Relaxed point defects in Zn3WN4 (Pmn21)

Each is one defect in a periodic cell, named by the atoms that it adds and removes. Nearby atoms may have rearranged, and its site needn't be the most stable one. Unless it was free, the lattice is the bulk crystal's, which may come from another functional.

One N vacancy (N31W8Zn24, net moment 1 μB), relaxed in r2SCAN:
63
Lattice="6.514 5.6344 -5.3085 6.514 -5.6344 -5.3085 -6.514 -5.6344 -5.3085" pbc="T T T"
Zn 4.906 -3.759 -13.292
Zn 8.122 -3.759 -13.292
N 6.514 -4.825 -12.663
N 3.262 -4.655 -12.495
Zn 1.504 -7.481 -10.552
W 3.254 -4.671 -10.633
Zn 6.514 -4.693 -10.625
Zn 1.635 -1.879 -10.632
Zn 4.891 -1.866 -10.646
Zn 8.137 -1.866 -10.646
Zn 0 -4.809 -10.508
N 1.712 -9.437 -10.016
N 3.206 -6.445 -10.023
N 1.714 -3.803 -10.015
N 4.798 -3.788 -10.015
N 8.23 -3.788 -10.015
N 3.266 -0.815 -10.015
N 9.762 -0.815 -10.015
N 0 -0.969 -9.83
N 6.514 -0.964 -9.806
W 0 -6.601 -8.077
Zn 3.271 -6.551 -7.98
Zn -1.607 -3.765 -7.97
Zn 1.607 -3.765 -7.97
Zn 4.895 -3.744 -7.97
Zn 8.133 -3.744 -7.97
W 0 -0.959 -7.969
Zn 3.266 -0.94 -7.963
Zn 9.762 -0.94 -7.963
Zn 4.908 1.871 -7.965
Zn 8.12 1.871 -7.965
W 6.514 -0.952 -7.94
N -1.532 -7.432 -7.428
N 1.532 -7.432 -7.428
N 0 -4.837 -7.379
N 6.514 -4.822 -7.365
N -1.545 -1.835 -7.356
N 1.545 -1.835 -7.356
N 4.979 -1.833 -7.309
N 8.049 -1.833 -7.309
N 6.514 0.804 -7.294
N -3.258 -4.659 -7.177
N 3.258 -4.659 -7.177
N 3.252 0.98 -7.186
W -3.255 -4.676 -5.318
Zn 0 -4.707 -5.344
W 3.255 -4.676 -5.318
Zn 6.514 -4.703 -5.325
Zn -1.66 -1.875 -5.32
Zn 1.66 -1.875 -5.32
W 3.26 0.963 -5.324
Zn 4.879 3.755 -5.323
Zn 5.01 -1.847 -5.244
N -1.713 -3.797 -4.697
N 1.713 -3.797 -4.697
N 4.802 -3.802 -4.708
N 3.308 -0.811 -4.715
N 4.8 1.831 -4.706
N 0 -0.966 -4.533
W 0 -0.954 -2.671
Zn 3.243 -0.917 -2.672
N -1.541 -1.832 -2.052
N 1.541 -1.832 -2.052
